Relaxed crystal structures

GeI2 (P-3m1), relaxed in r2SCAN:
{"group": "P-3m1", "cell": {"a": 4.267, "c": 7.168}, "sites": [["Ge", "1a", 0, 0, 0], ["I", "2d", "1/3", "2/3", 0.2429]]}

GeI2 (Fd-3m), relaxed in r2SCAN:
{"group": "Fd-3m", "origin": 2, "cell": {"a": 12.146}, "sites": [["Ge", "16d", 0.5, 0.5, 0.5], ["I", "32e", 0.2514, 0.2514, 0.2514]]}

GeSiH2 (P213), relaxed in r2SCAN:
{"group": "P2_13", "cell": {"a": 6.324}, "sites": [["Si", "4a", 0.0772, 0.0772, 0.0772], ["Ge", "4a", 0.5773, 0.5773, 0.5773], ["H", "4a", 0.941, 0.941, 0.941], ["H", "4a", 0.437, 0.437, 0.437]]}

GeSiH2 (P3m1), relaxed in r2SCAN:
{"group": "P3m1", "cell": {"a": 3.938, "c": 5.326}, "sites": [["Si", "1a", 0, 0, 0], ["Ge", "1b", "1/3", "2/3", 0.1351], ["H", "1a", 0, 0, 0.7202], ["H", "1b", "1/3", "2/3", 0.423]]}

GeI2 (P41212), relaxed in r2SCAN:
{"group": "P4_12_12", "cell": {"a": 7.328, "c": 8.801}, "sites": [["Ge", "4a", 0.0386, 0.0386, 0], ["I", "8b", 0.1982, 0.2166, 0.2427]]}

GeP2H2 (Fdd2), relaxed in r2SCAN:
{"group": "Fdd2", "cell": {"a": 8.336, "b": 8.356, "c": 9.874}, "sites": [["Ge", "8a", 0, 0, 0], ["P", "16b", 0.2467, 0.0217, 0.1132], ["H", "16b", 0.2008, 0.9166, 0.2198]]}
